Relaxed point defects in Co7Ni3 (Amm2)

Each is one defect in a periodic cell, named by the atoms that it adds and removes. Nearby atoms may have rearranged, and its site needn't be the most stable one. Unless it was free, the lattice is the bulk crystal's, which may come from another functional.

One interstitial H atom (Co35HNi15, net moment 74.9 μB), relaxed in r2SCAN with the lattice free:
51
Lattice="7.092 3.5588 0 10.6381 -3.5591 0 -10.638 -5.3382 -8.503" pbc="T T T"
Co -0.005 -7.119 -6.809
Co -5.314 -5.345 -6.82
Co -1.772 -5.338 -6.82
Co 1.775 -5.333 -6.824
Co 5.322 -5.342 -6.826
Co -7.082 -3.564 -6.809
Co -3.544 -3.564 -6.809
Co 0.003 -3.562 -6.808
Co 3.549 -3.56 -6.809
Co -1.77 -1.792 -6.824
Co 8.868 -3.562 -5.158
Co -0.002 -5.333 -5.111
Co 3.556 -5.334 -5.113
Co -1.774 -3.563 -5.098
Co 1.779 -3.561 -5.098
Co 5.321 -3.56 -5.1
Co -3.551 -1.79 -5.113
Co 0.007 -1.791 -5.111
Co 3.549 -1.783 -5.102
Co 1.776 -0.006 -5.1
Ni 3.554 -3.561 -3.384
Ni 7.077 -3.561 -3.384
H 8.868 -3.562 -3.366
Co -1.773 -1.819 -3.4
Co 1.775 -1.785 -3.398
Co 5.323 -1.78 -3.398
Co 12.414 -1.783 -3.398
Co 8.871 -1.746 -3.4
Ni 0.021 -0.004 -3.384
Ni 3.543 -0.004 -3.384
Ni 7.095 -0.003 -3.384
Ni 5.324 -3.56 -1.703
Ni 8.868 -3.562 -1.655
Co 3.549 -1.783 -1.705
Co 7.089 -1.772 -1.693
Co 10.649 -1.772 -1.691
Ni 1.773 -0.005 -1.703
Ni 5.318 -0.004 -1.705
Ni 8.871 -0.003 -1.705
Co 3.54 1.766 -1.691
Co 7.101 1.765 -1.693
Ni 5.319 -1.78 -0.026
Ni 8.867 -1.774 -0.022
Ni 12.414 -1.783 -0.018
Co 0.009 -0.005 -0.01
Co 3.547 -0.006 -0.015
Co 7.095 -0.003 -0.016
Co 10.642 0 -0.015
Co 14.181 -0.002 -0.01
Ni 5.322 1.768 -0.022
Ni 8.87 1.773 -0.026

One interstitial C atom (CCo63Ni27, net moment 134.8 μB), relaxed in r2SCAN with the lattice free:
91
Lattice="0 5.3215 -8.5528 0 0 17.1056 10.6433 0 0" pbc="T T T"
Co 1.776 5.22 -6.864
Co 5.334 5.308 -6.858
Co 8.862 5.308 -6.858
Co 1.776 3.532 -5.102
Co 5.326 3.54 -5.115
Co 8.87 3.54 -5.115
Co 3.575 5.299 -5.11
Co 7.098 5.316 -5.124
Co 10.621 5.299 -5.11
Ni 3.557 3.538 -3.394
Ni 7.098 3.545 -3.404
Ni 10.638 3.538 -3.394
Co 1.776 5.306 -3.406
Co 5.331 5.317 -3.409
Co 8.865 5.317 -3.409
Co 3.573 1.77 -1.713
Co 7.098 1.77 -1.716
Co 10.622 1.77 -1.713
Ni 5.335 3.548 -1.714
Ni 8.861 3.548 -1.714
Ni 1.776 3.553 -1.713
Co 7.098 5.319 -1.706
Ni 1.776 1.77 -0.105
Ni 5.338 1.77 -0.03
Ni 8.858 1.77 -0.03
Co 7.098 3.546 -0.011
Co 3.575 3.572 -0.035
Co 10.621 3.572 -0.035
C 1.776 1.77 1.73
Co 3.643 1.77 1.709
Co 7.098 1.77 1.708
Co 10.553 1.77 1.709
Co 1.776 3.642 1.689
Co 5.334 3.554 1.695
Co 8.862 3.554 1.695
Co 5.341 1.77 3.444
Co 8.854 1.77 3.444
Co 7.098 3.545 3.429
Co 3.575 3.562 3.443
Co 10.621 3.562 3.443
Co 1.776 1.77 3.56
Co 5.331 3.544 5.143
Co 8.865 3.544 5.143
Co 1.776 3.555 5.147
Ni 7.098 5.317 5.149
Ni 3.573 1.77 5.158
Ni 7.098 1.77 5.163
Ni 10.623 1.77 5.158
Co 3.556 0 6.84
Co 10.639 0 6.84
Ni 1.776 1.77 6.822
Ni 5.33 1.77 6.846
Ni 8.866 1.77 6.846
Co 3.556 3.54 6.84
Co 7.098 3.542 6.847
Co 10.639 3.54 6.84
Ni 1.776 5.308 6.84
Ni 5.335 5.314 6.839
Ni 8.861 5.314 6.839
Ni 1.776 0.013 8.518
Ni 5.332 0.004 8.529
Ni 8.863 0.004 8.529
Co 0.002 1.77 8.533
Co 3.55 1.77 8.533
Co 7.098 1.77 8.542
Ni 1.776 3.527 8.518
Ni 5.332 3.536 8.529
Ni 8.863 3.536 8.529
Co 3.575 5.289 8.518
Co 7.098 5.316 8.542
Co 10.621 5.289 8.518
Co 3.56 0.009 10.255
Co 7.098 0.002 10.263
Co 10.636 0.009 10.255
Co 1.776 1.77 10.254
Co 5.33 1.77 10.253
Co 8.865 1.77 10.253
Co 3.56 3.531 10.255
Co 7.098 3.538 10.263
Co 10.636 3.531 10.255
Co 1.776 0.008 12.004
Co 5.326 0 11.99
Co 8.87 0 11.99
Co 0.007 1.77 11.984
Co 3.545 1.77 11.984
Co 7.098 1.77 11.979
Ni 3.557 0.002 13.711
Ni 10.638 0.002 13.711
Co 1.776 1.77 13.714
Co 5.329 1.77 13.695
Co 8.867 1.77 13.695

One interstitial Cu atom (Co63CuNi27, net moment 136.8 μB), relaxed in r2SCAN with the lattice free:
91
Lattice="0 -5.3455 -8.6124 0 0.0049 -17.2278 10.6561 0 0" pbc="T T T"
Co 3.544 -4.594 -24.06
Co 1.783 -3.582 -22.487
Co 5.306 -3.582 -22.487
Co 8.873 -3.582 -22.405
Ni 3.544 -3.569 -20.763
Ni 7.094 -3.582 -20.707
Ni 10.651 -3.582 -20.707
Co 3.544 -5.29 -19.071
Co 3.544 -1.881 -19.099
Ni 1.751 -3.582 -19.021
Ni 5.338 -3.582 -19.021
Ni 8.873 -3.579 -19.001
Co 7.116 -1.801 -18.98
Co 10.629 -1.801 -18.98
Cu 3.544 -0.201 -17.457
Ni 1.757 -5.321 -17.308
Ni 5.331 -5.321 -17.308
Co 3.544 -3.573 -17.284
Co 7.103 -3.58 -17.299
Co 10.643 -3.58 -17.299
Ni 1.737 -1.865 -17.296
Ni 5.352 -1.865 -17.296
Ni 8.873 -1.814 -17.296
Co 8.873 -3.581 -15.554
Co 3.544 -5.336 -15.545
Co 7.155 -5.287 -15.545
Co 10.59 -5.287 -15.545
Co 1.774 -3.594 -15.541
Co 5.315 -3.594 -15.541
Co 7.161 -1.882 -15.54
Co 10.584 -1.882 -15.54
Co 3.544 -1.835 -15.496
Co 1.547 -0.172 -15.534
Co 5.542 -0.172 -15.534
Co 8.873 -0.036 -15.542
Co 1.739 -5.322 -13.753
Co 5.35 -5.322 -13.753
Co 3.544 -3.6 -13.791
Co 7.119 -3.585 -13.773
Co 10.626 -3.585 -13.773
Co 1.748 -1.848 -13.757
Co 5.341 -1.848 -13.757
Co 8.873 -1.812 -13.771
Co 7.126 -0.04 -13.78
Co 10.619 -0.04 -13.78
Co 3.544 -0.209 -13.528
Co 1.714 -0.026 -12.077
Co 5.375 -0.026 -12.077
Co 8.873 -0.026 -12.059
Ni 3.544 -5.271 -11.969
Co 1.742 -3.585 -12.04
Co 5.347 -3.585 -12.04
Co 8.873 -3.586 -12.03
Ni 3.544 -1.911 -11.962
Ni 7.12 -1.818 -12.049
Ni 10.625 -1.818 -12.049
Ni 1.715 -1.804 -10.352
Ni 5.374 -1.804 -10.352
Ni 8.873 -1.81 -10.36
Co 7.123 -0.017 -10.37
Co 10.622 -0.017 -10.37
Co 0.004 -3.586 -10.312
Co 3.544 -3.578 -10.297
Co 7.085 -3.586 -10.312
Co 3.544 -1.65 -8.896
Ni 8.873 -3.584 -8.653
Co 7.117 -1.797 -8.66
Co 10.628 -1.797 -8.66
Ni 8.873 -0.008 -8.681
Ni 1.844 -3.576 -8.552
Ni 5.245 -3.576 -8.552
Co 7.126 -3.584 -6.918
Co 10.619 -3.584 -6.918
Co 3.544 -2.544 -6.91
Co 8.873 -1.782 -6.927
Co 1.528 -1.647 -6.915
Co 5.561 -1.647 -6.915
Co 7.134 -1.783 -5.161
Co 10.611 -1.783 -5.161
Co 8.873 -0.011 -5.152
Co 3.544 -1.608 -4.955
Co 1.722 -1.798 -3.464
Co 5.367 -1.798 -3.464
Co 8.873 -1.797 -3.443
Ni 7.118 -0.005 -3.429
Ni 10.627 -0.005 -3.429
Ni 1.717 -0.021 -1.753
Ni 5.372 -0.021 -1.753
Ni 8.873 -0.016 -1.744
Co 7.11 -0.029 -0.049
Co 10.635 -0.029 -0.049

One interstitial F atom (Co63FNi27, net moment 138 μB), relaxed in r2SCAN with the lattice free:
91
Lattice="0 5.3362 -8.5891 0 0 17.1781 10.6613 0 0" pbc="T T T"
Co 1.782 5.293 -6.928
Co 5.345 5.32 -6.897
Co 8.881 5.32 -6.897
Co 3.593 5.302 -5.15
Co 7.113 5.315 -5.153
Co 10.634 5.302 -5.15
Co 1.782 3.55 -5.14
Co 5.354 3.55 -5.145
Co 8.872 3.55 -5.145
Ni -0.001 3.55 -3.403
Ni 3.565 3.55 -3.403
Ni 7.113 3.55 -3.42
Co 1.782 5.296 -3.394
Co 5.345 5.323 -3.425
Co 8.881 5.323 -3.425
Co 3.572 1.774 -1.72
Co 7.113 1.771 -1.721
Co 10.655 1.774 -1.72
Ni 1.782 3.55 -1.688
Ni 5.35 3.55 -1.73
Ni 8.876 3.55 -1.73
Co 3.572 5.325 -1.72
Co 7.113 5.328 -1.721
Co 10.655 5.325 -1.72
Ni 1.782 1.74 -0.025
Ni 5.35 1.765 -0.035
Ni 8.876 1.765 -0.035
Co 3.596 3.55 -0.028
Co 7.113 3.55 -0.04
Co 10.63 3.55 -0.028
Ni 5.35 5.335 -0.035
Ni 8.876 5.335 -0.035
Co 1.782 3.55 1.465
Co 3.587 1.747 1.686
Co 10.639 1.747 1.686
Co 7.113 1.765 1.7
Co 5.371 3.55 1.659
Co 8.855 3.55 1.659
Co 7.113 5.335 1.7
Co 1.782 1.507 3.425
Co 5.358 1.737 3.446
Co 8.868 1.737 3.446
Co 3.828 3.55 3.423
Co 7.113 3.55 3.431
Co 10.398 3.55 3.423
F 1.782 3.55 3.458
Ni 3.574 1.756 5.179
Ni 7.113 1.764 5.176
Ni 10.652 1.756 5.179
Co 5.368 3.55 5.194
Co 8.858 3.55 5.194
Ni 7.113 5.335 5.176
Co 1.782 3.55 5.442
Ni 1.782 1.731 6.874
Ni 5.346 1.768 6.871
Ni 8.88 1.768 6.871
Co 3.605 3.55 6.876
Co 7.113 3.55 6.89
Co 10.621 3.55 6.876
Ni 5.346 5.331 6.871
Ni 8.88 5.331 6.871
Ni 1.782 3.55 8.523
Ni 1.782 0.023 8.564
Co 3.571 1.776 8.57
Co 7.113 1.771 8.569
Co 10.655 1.776 8.57
Ni 5.352 3.55 8.571
Ni 8.874 3.55 8.571
Co 3.571 5.323 8.57
Co 7.113 5.329 8.569
Co 10.655 5.323 8.57
Co 1.782 1.807 10.25
Co 3.587 0.016 10.275
Co 10.639 0.016 10.275
Co 5.345 1.779 10.281
Co 8.881 1.779 10.281
Co 0.004 3.55 10.28
Co 3.561 3.55 10.28
Co 7.113 3.55 10.299
Co 5.358 0.027 12.035
Co 8.868 0.027 12.035
Co 1.782 0.257 12.014
Co 3.593 1.797 12.028
Co 7.113 1.784 12.026
Co 10.634 1.797 12.028
Ni 3.574 0.007 13.768
Ni 10.652 0.007 13.768
Co 1.782 1.804 13.784
Co 5.345 1.776 13.753
Co 8.881 1.776 13.753
Ni 1.782 0.032 15.463

One interstitial O atom (Co63Ni27O, net moment 137.5 μB), relaxed in r2SCAN with the lattice free:
91
Lattice="0 5.326 -8.5907 0 0 17.1814 10.6292 0 0" pbc="T T T"
Co 1.777 5.296 -6.914
Co 5.327 5.313 -6.896
Co 8.856 5.313 -6.896
Co 3.564 5.302 -5.151
Co 7.092 5.31 -5.154
Co 10.619 5.302 -5.151
Co 1.777 3.543 -5.141
Co 5.333 3.543 -5.148
Co 8.85 3.543 -5.148
Ni 0.002 3.543 -3.41
Ni 3.552 3.543 -3.41
Ni 7.092 3.543 -3.421
Co 1.777 5.298 -3.412
Co 5.327 5.314 -3.428
Co 8.856 5.314 -3.428
Co 3.558 1.774 -1.718
Co 7.092 1.767 -1.725
Co 10.626 1.774 -1.718
Ni 1.777 3.543 -1.701
Ni 5.329 3.543 -1.731
Ni 8.855 3.543 -1.731
Co 3.558 5.312 -1.718
Co 7.092 5.319 -1.725
Co 10.626 5.312 -1.718
Ni 1.777 1.748 -0.028
Ni 5.334 1.764 -0.035
Ni 8.85 1.764 -0.035
Co 3.568 3.543 -0.022
Co 7.092 3.543 -0.035
Co 10.616 3.543 -0.022
Ni 5.334 5.321 -0.035
Ni 8.85 5.321 -0.035
Co 1.777 3.543 1.539
Co 3.577 1.738 1.682
Co 10.606 1.738 1.682
Co 7.092 1.766 1.705
Co 5.343 3.543 1.676
Co 8.84 3.543 1.676
Co 7.092 5.32 1.705
Co 1.777 1.592 3.427
Co 5.334 1.749 3.448
Co 8.85 1.749 3.448
O 1.777 3.543 3.447
Co 3.729 3.543 3.421
Co 7.092 3.543 3.435
Co 10.454 3.543 3.421
Ni 3.568 1.747 5.19
Ni 10.615 1.747 5.19
Ni 7.092 1.764 5.174
Co 5.34 3.543 5.177
Co 8.844 3.543 5.177
Ni 7.092 5.322 5.174
Co 1.777 3.543 5.358
Ni 1.777 1.745 6.873
Ni 5.331 1.766 6.872
Ni 8.853 1.766 6.872
Co 3.572 3.543 6.871
Co 7.092 3.543 6.887
Co 10.611 3.543 6.871
Ni 5.331 5.319 6.872
Ni 8.853 5.319 6.872
Ni 1.777 3.543 8.539
Ni 1.777 0.012 8.563
Co 3.557 1.774 8.57
Co 7.092 1.767 8.573
Co 10.626 1.774 8.57
Ni 5.33 3.543 8.571
Ni 8.854 3.543 8.571
Co 3.557 5.312 8.57
Co 7.092 5.319 8.573
Co 10.626 5.312 8.57
Co 3.577 0.022 10.272
Co 10.606 0.022 10.272
Co 1.777 1.79 10.268
Co 5.327 1.773 10.286
Co 8.856 1.773 10.286
Co 0.007 3.543 10.289
Co 3.547 3.543 10.289
Co 7.092 3.543 10.299
Co 5.334 0.011 12.039
Co 8.85 0.011 12.039
Co 1.777 0.168 12.018
Co 3.564 1.784 12.031
Co 7.092 1.776 12.027
Co 10.619 1.784 12.031
Ni 3.568 0.012 13.781
Ni 10.615 0.012 13.781
Co 1.777 1.788 13.769
Co 5.327 1.772 13.753
Co 8.856 1.772 13.753
Ni 1.777 0.015 15.464

One interstitial N atom (Co63NNi27, net moment 135.2 μB), relaxed in r2SCAN with the lattice free:
91
Lattice="0 5.326 -8.546 0 0 17.0921 10.647 0 0" pbc="T T T"
Co 1.777 5.223 -6.859
Co 5.334 5.314 -6.853
Co 8.866 5.314 -6.853
Co 1.777 3.536 -5.099
Co 5.328 3.542 -5.113
Co 8.872 3.542 -5.113
Co 3.58 5.297 -5.101
Co 7.1 5.32 -5.121
Co 10.62 5.297 -5.101
Ni 3.559 3.539 -3.39
Ni 7.1 3.547 -3.402
Ni 10.641 3.539 -3.39
Co 1.777 5.311 -3.403
Co 5.335 5.321 -3.406
Co 8.865 5.321 -3.406
Co 3.573 1.771 -1.71
Co 7.1 1.771 -1.714
Co 10.628 1.771 -1.71
Ni 1.777 3.555 -1.712
Ni 5.339 3.55 -1.713
Ni 8.862 3.55 -1.713
Co 7.1 5.324 -1.705
Ni 1.777 1.771 -0.103
Ni 5.341 1.771 -0.029
Ni 8.86 1.771 -0.029
Co 7.1 3.549 -0.01
Co 3.579 3.579 -0.039
Co 10.621 3.579 -0.039
N 1.777 1.771 1.737
Co 3.646 1.771 1.71
Co 7.1 1.771 1.706
Co 10.555 1.771 1.71
Co 1.777 3.646 1.687
Co 5.334 3.555 1.693
Co 8.866 3.555 1.693
Co 5.341 1.771 3.439
Co 8.859 1.771 3.439
Co 7.1 3.549 3.425
Co 3.58 3.572 3.445
Co 10.62 3.572 3.445
Co 1.777 1.771 3.559
Co 5.335 3.548 5.14
Co 8.865 3.548 5.14
Co 1.777 3.558 5.143
Ni 7.1 5.322 5.144
Ni 3.574 1.771 5.153
Ni 7.1 1.771 5.158
Ni 10.627 1.771 5.153
Co 3.559 0.001 6.833
Co 10.642 0.001 6.833
Ni 1.777 1.771 6.817
Ni 5.332 1.771 6.84
Ni 8.868 1.771 6.84
Co 3.559 3.542 6.833
Co 7.1 3.545 6.841
Co 10.642 3.542 6.833
Ni 1.777 5.314 6.834
Ni 5.339 5.319 6.833
Ni 8.862 5.319 6.833
Ni 1.777 0.014 8.511
Ni 5.334 0.005 8.523
Ni 8.867 0.005 8.523
Co 0.001 1.771 8.525
Co 3.553 1.771 8.525
Co 7.1 1.771 8.535
Ni 1.777 3.529 8.511
Ni 5.334 3.538 8.523
Ni 8.867 3.538 8.523
Co 3.579 5.29 8.507
Co 7.1 5.319 8.536
Co 10.621 5.29 8.507
Co 3.558 0.008 10.247
Co 10.642 0.008 10.247
Co 1.777 1.771 10.245
Co 5.333 1.771 10.244
Co 8.868 1.771 10.244
Co 3.558 3.535 10.247
Co 10.642 3.535 10.247
Co 7.1 0.004 10.254
Co 7.1 3.539 10.254
Co 1.777 0.007 11.993
Co 5.328 0.001 11.979
Co 8.872 0.001 11.979
Co 0.007 1.771 11.975
Co 3.547 1.771 11.975
Co 7.1 1.771 11.971
Ni 3.559 0.004 13.702
Ni 10.641 0.004 13.702
Co 1.777 1.771 13.702
Co 5.33 1.771 13.684
Co 8.87 1.771 13.684
